Relaxed surfaces of MnNb17O18 (Pmmm)

Miller indices refer to the conventional cell with roughly a = 4.2 Å, b = 4.2 Å, c = 25.3 Å. A slab's termination, or an adsorbate's site, needn't be the most stable one. Unless it was free, the lattice is the bulk crystal's, which may come from another functional.

A (001) slab (2 Mn, 34 Nb and 36 O atoms), relaxed in RPBE with the first 48 atoms held:
72
Lattice="4.2532 0 0 0 8.466 0 0 0 38.2606" pbc="T T F"
Nb 0 2.116 11.65
Nb 0 6.349 11.65
O 0 0 11.699
Nb 2.127 0 11.655
O 0 4.233 11.699
Nb 2.127 4.233 11.655
O 2.127 0 13.809
O 0 2.116 13.795
Nb 2.127 2.116 13.814
O 2.127 4.233 13.809
O 0 6.349 13.795
Nb 2.127 6.349 13.814
O 0 0 15.939
Nb 2.127 0 15.936
Nb 0 2.116 15.929
O 0 4.233 15.939
Nb 2.127 4.233 15.936
Nb 0 6.349 15.929
O 2.127 0 18.066
O 0 2.116 18.065
Nb 2.127 2.116 18.069
O 2.127 4.233 18.066
O 0 6.349 18.065
Nb 2.127 6.349 18.069
O 0 0 20.198
Nb 2.127 0 20.198
Nb 0 2.116 20.198
O 0 4.233 20.198
Nb 2.127 4.233 20.198
Nb 0 6.349 20.198
O 2.127 0 22.33
O 0 2.116 22.331
Nb 2.127 2.116 22.327
O 2.127 4.233 22.33
O 0 6.349 22.331
Nb 2.127 6.349 22.327
O 0 0 24.457
Nb 2.127 0 24.46
Nb 0 2.116 24.467
O 0 4.233 24.457
Nb 2.127 4.233 24.46
Nb 0 6.349 24.467
O 2.127 0 26.587
O 0 2.116 26.601
Nb 2.127 2.116 26.582
O 2.127 4.233 26.587
O 0 6.349 26.601
Nb 2.127 6.349 26.582
O 0 0 7.115
O 0 4.233 7.115
Mn 2.127 0 7.419
Mn 2.127 4.233 7.419
Nb 0 2.116 7.474
Nb 0 6.349 7.474
O 0 2.116 9.509
Nb 2.127 2.116 9.452
O 0 6.349 9.509
Nb 2.127 6.349 9.452
O 2.127 0 9.587
O 2.127 4.233 9.587
O 0 0 28.671
O 0 4.233 28.671
Nb 2.127 0 28.794
Nb 0 2.116 28.799
Nb 2.127 4.233 28.794
Nb 0 6.349 28.799
Nb 2.127 2.116 30.73
Nb 2.127 6.349 30.73
O 2.127 0 30.834
O 0 2.116 30.835
O 2.127 4.233 30.834
O 0 6.349 30.835

A (001) slab with N added as an adsorbate (4 Mn, 1 N, 68 Nb and 72 O atoms), relaxed in RPBE with the first 120 atoms held:
145
Lattice="-8.5064 0 0 -4.2532 -8.466 0 0 0 38.2606" pbc="T T F"
O -8.506 -6.349 6.176
O -4.253 -6.349 6.176
O -6.38 -4.233 6.177
O -2.127 -4.233 6.177
O -8.506 -2.116 6.176
O -4.253 -2.116 6.176
O -6.38 0 6.177
O -2.127 0 6.177
Nb -10.633 -6.349 6.281
Nb -6.38 -6.349 6.281
Nb -6.38 -2.116 6.281
Nb -2.127 -2.116 6.281
Nb -8.506 -6.349 8.211
Nb -4.253 -6.349 8.211
Nb -6.38 -4.233 8.217
Nb -2.127 -4.233 8.217
Nb -8.506 -2.116 8.211
Nb -4.253 -2.116 8.211
Nb -6.38 0 8.217
Nb -2.127 0 8.217
O -8.506 -4.233 8.34
O -4.253 -4.233 8.34
O -4.253 0 8.34
O 0 0 8.34
Nb -10.633 -6.349 10.429
O -8.506 -6.349 10.41
Nb -6.38 -6.349 10.429
O -4.253 -6.349 10.41
O -6.38 -4.233 10.424
O -2.127 -4.233 10.424
O -8.506 -2.116 10.41
Nb -6.38 -2.116 10.429
O -4.253 -2.116 10.41
Nb -2.127 -2.116 10.429
O -6.38 0 10.424
O -2.127 0 10.424
Nb -8.506 -6.349 12.544
Nb -4.253 -6.349 12.544
Nb -8.506 -2.116 12.544
Nb -4.253 -2.116 12.544
O -8.506 -4.233 12.554
Nb -6.38 -4.233 12.55
O -4.253 -4.233 12.554
Nb -2.127 -4.233 12.55
Nb -6.38 0 12.55
O -4.253 0 12.554
Nb -2.127 0 12.55
O 0 0 12.554
Nb -10.633 -6.349 14.684
O -8.506 -6.349 14.679
Nb -6.38 -6.349 14.684
O -4.253 -6.349 14.679
O -6.38 -4.233 14.681
O -2.127 -4.233 14.681
O -8.506 -2.116 14.679
Nb -6.38 -2.116 14.684
O -4.253 -2.116 14.679
Nb -2.127 -2.116 14.684
O -6.38 0 14.681
O -2.127 0 14.681
Nb -8.506 -6.349 16.813
Nb -4.253 -6.349 16.813
O -8.506 -4.233 16.813
Nb -6.38 -4.233 16.813
O -4.253 -4.233 16.813
Nb -2.127 -4.233 16.813
Nb -8.506 -2.116 16.813
Nb -4.253 -2.116 16.813
Nb -6.38 0 16.813
O -4.253 0 16.813
Nb -2.127 0 16.813
O 0 0 16.813
Nb -10.633 -6.349 18.942
O -8.506 -6.349 18.946
Nb -6.38 -6.349 18.942
O -4.253 -6.349 18.946
O -6.38 -4.233 18.945
O -2.127 -4.233 18.945
O -8.506 -2.116 18.946
Nb -6.38 -2.116 18.942
O -4.253 -2.116 18.946
Nb -2.127 -2.116 18.942
O -6.38 0 18.945
O -2.127 0 18.945
Nb -8.506 -6.349 21.081
Nb -4.253 -6.349 21.081
O -8.506 -4.233 21.072
Nb -6.38 -4.233 21.075
O -4.253 -4.233 21.072
Nb -2.127 -4.233 21.075
Nb -8.506 -2.116 21.081
Nb -4.253 -2.116 21.081
Nb -6.38 0 21.075
O -4.253 0 21.072
Nb -2.127 0 21.075
O 0 0 21.072
Nb -10.633 -6.349 23.196
O -8.506 -6.349 23.216
Nb -6.38 -6.349 23.196
O -4.253 -6.349 23.216
O -6.38 -4.233 23.202
O -2.127 -4.233 23.202
O -8.506 -2.116 23.216
Nb -6.38 -2.116 23.196
O -4.253 -2.116 23.216
Nb -2.127 -2.116 23.196
O -6.38 0 23.202
O -2.127 0 23.202
O -8.506 -4.233 25.312
O -4.253 -4.233 25.312
O -4.253 0 25.312
O 0 0 25.312
Nb -8.506 -6.349 25.361
Nb -4.253 -6.349 25.361
Nb -6.38 -4.233 25.355
Nb -2.127 -4.233 25.355
Nb -8.506 -2.116 25.361
Nb -4.253 -2.116 25.361
Nb -6.38 0 25.355
Nb -2.127 0 25.355
O -10.633 -8.464 27.412
O -6.38 -4.235 27.412
O -2.127 -4.223 27.435
Nb -2.127 -2.116 27.417
O -2.127 -0.01 27.435
O -8.506 -6.35 27.502
O -4.253 -6.35 27.502
O -8.497 -2.116 27.52
Nb -6.38 -2.117 27.526
O -4.263 -2.116 27.52
Nb -6.38 -6.356 27.555
Nb -10.633 -6.343 27.557
Nb -8.511 -6.349 29.534
Nb -4.249 -6.35 29.534
Nb -8.36 -2.117 29.568
Nb -4.399 -2.117 29.568
N -2.127 -2.117 29.643
Mn -10.633 -8.454 29.666
Mn -6.38 -8.439 29.653
Mn -10.633 -4.259 29.653
Mn -6.38 -4.244 29.665
O -12.616 -8.454 29.887
O -8.65 -8.454 29.887
O -8.364 -4.245 29.886
O -4.395 -4.245 29.886

A (001) slab (4 Mn, 68 Nb and 72 O atoms), relaxed in RPBE with the first 120 atoms held:
144
Lattice="-8.5064 0 0 -4.2532 -8.466 0 0 0 38.2606" pbc="T T F"
O -8.506 -6.349 6.176
O -4.253 -6.349 6.176
O -6.38 -4.233 6.177
O -2.127 -4.233 6.177
O -8.506 -2.116 6.176
O -4.253 -2.116 6.176
O -6.38 0 6.177
O -2.127 0 6.177
Nb -10.633 -6.349 6.281
Nb -6.38 -6.349 6.281
Nb -6.38 -2.116 6.281
Nb -2.127 -2.116 6.281
Nb -8.506 -6.349 8.211
Nb -4.253 -6.349 8.211
Nb -6.38 -4.233 8.217
Nb -2.127 -4.233 8.217
Nb -8.506 -2.116 8.211
Nb -4.253 -2.116 8.211
Nb -6.38 0 8.217
Nb -2.127 0 8.217
O -8.506 -4.233 8.34
O -4.253 -4.233 8.34
O -4.253 0 8.34
O 0 0 8.34
Nb -10.633 -6.349 10.429
O -8.506 -6.349 10.41
Nb -6.38 -6.349 10.429
O -4.253 -6.349 10.41
O -6.38 -4.233 10.424
O -2.127 -4.233 10.424
O -8.506 -2.116 10.41
Nb -6.38 -2.116 10.429
O -4.253 -2.116 10.41
Nb -2.127 -2.116 10.429
O -6.38 0 10.424
O -2.127 0 10.424
Nb -8.506 -6.349 12.544
Nb -4.253 -6.349 12.544
Nb -8.506 -2.116 12.544
Nb -4.253 -2.116 12.544
O -8.506 -4.233 12.554
Nb -6.38 -4.233 12.55
O -4.253 -4.233 12.554
Nb -2.127 -4.233 12.55
Nb -6.38 0 12.55
O -4.253 0 12.554
Nb -2.127 0 12.55
O 0 0 12.554
Nb -10.633 -6.349 14.684
O -8.506 -6.349 14.679
Nb -6.38 -6.349 14.684
O -4.253 -6.349 14.679
O -6.38 -4.233 14.681
O -2.127 -4.233 14.681
O -8.506 -2.116 14.679
Nb -6.38 -2.116 14.684
O -4.253 -2.116 14.679
Nb -2.127 -2.116 14.684
O -6.38 0 14.681
O -2.127 0 14.681
Nb -8.506 -6.349 16.813
Nb -4.253 -6.349 16.813
O -8.506 -4.233 16.813
Nb -6.38 -4.233 16.813
O -4.253 -4.233 16.813
Nb -2.127 -4.233 16.813
Nb -8.506 -2.116 16.813
Nb -4.253 -2.116 16.813
Nb -6.38 0 16.813
O -4.253 0 16.813
Nb -2.127 0 16.813
O 0 0 16.813
Nb -10.633 -6.349 18.942
O -8.506 -6.349 18.946
Nb -6.38 -6.349 18.942
O -4.253 -6.349 18.946
O -6.38 -4.233 18.945
O -2.127 -4.233 18.945
O -8.506 -2.116 18.946
Nb -6.38 -2.116 18.942
O -4.253 -2.116 18.946
Nb -2.127 -2.116 18.942
O -6.38 0 18.945
O -2.127 0 18.945
Nb -8.506 -6.349 21.081
Nb -4.253 -6.349 21.081
O -8.506 -4.233 21.072
Nb -6.38 -4.233 21.075
O -4.253 -4.233 21.072
Nb -2.127 -4.233 21.075
Nb -8.506 -2.116 21.081
Nb -4.253 -2.116 21.081
Nb -6.38 0 21.075
O -4.253 0 21.072
Nb -2.127 0 21.075
O 0 0 21.072
Nb -10.633 -6.349 23.196
O -8.506 -6.349 23.216
Nb -6.38 -6.349 23.196
O -4.253 -6.349 23.216
O -6.38 -4.233 23.202
O -2.127 -4.233 23.202
O -8.506 -2.116 23.216
Nb -6.38 -2.116 23.196
O -4.253 -2.116 23.216
Nb -2.127 -2.116 23.196
O -6.38 0 23.202
O -2.127 0 23.202
O -8.506 -4.233 25.312
O -4.253 -4.233 25.312
O -4.253 0 25.312
O 0 0 25.312
Nb -8.506 -6.349 25.361
Nb -4.253 -6.349 25.361
Nb -6.38 -4.233 25.355
Nb -2.127 -4.233 25.355
Nb -8.506 -2.116 25.361
Nb -4.253 -2.116 25.361
Nb -6.38 0 25.355
Nb -2.127 0 25.355
O -6.38 -8.465 27.423
O -6.38 -4.233 27.421
O -2.127 -4.234 27.423
O -6.38 -0.001 27.421
O -8.507 -6.349 27.5
O -4.253 -6.349 27.5
O -8.506 -2.116 27.499
O -4.254 -2.116 27.499
Nb -10.633 -6.352 27.561
Nb -6.38 -6.347 27.561
Nb -6.38 -2.117 27.561
Nb -2.127 -2.116 27.56
Nb -8.506 -6.349 29.532
Nb -4.253 -6.349 29.532
Nb -8.487 -2.116 29.531
Nb -4.272 -2.116 29.531
Mn -6.38 -8.463 29.586
Mn -6.38 -4.23 29.593
Mn -2.127 -4.234 29.587
Mn -6.38 -0.004 29.593
O -8.492 -4.233 29.89
O -4.268 -4.233 29.89
O -8.491 0 29.89
O -4.269 0 29.89
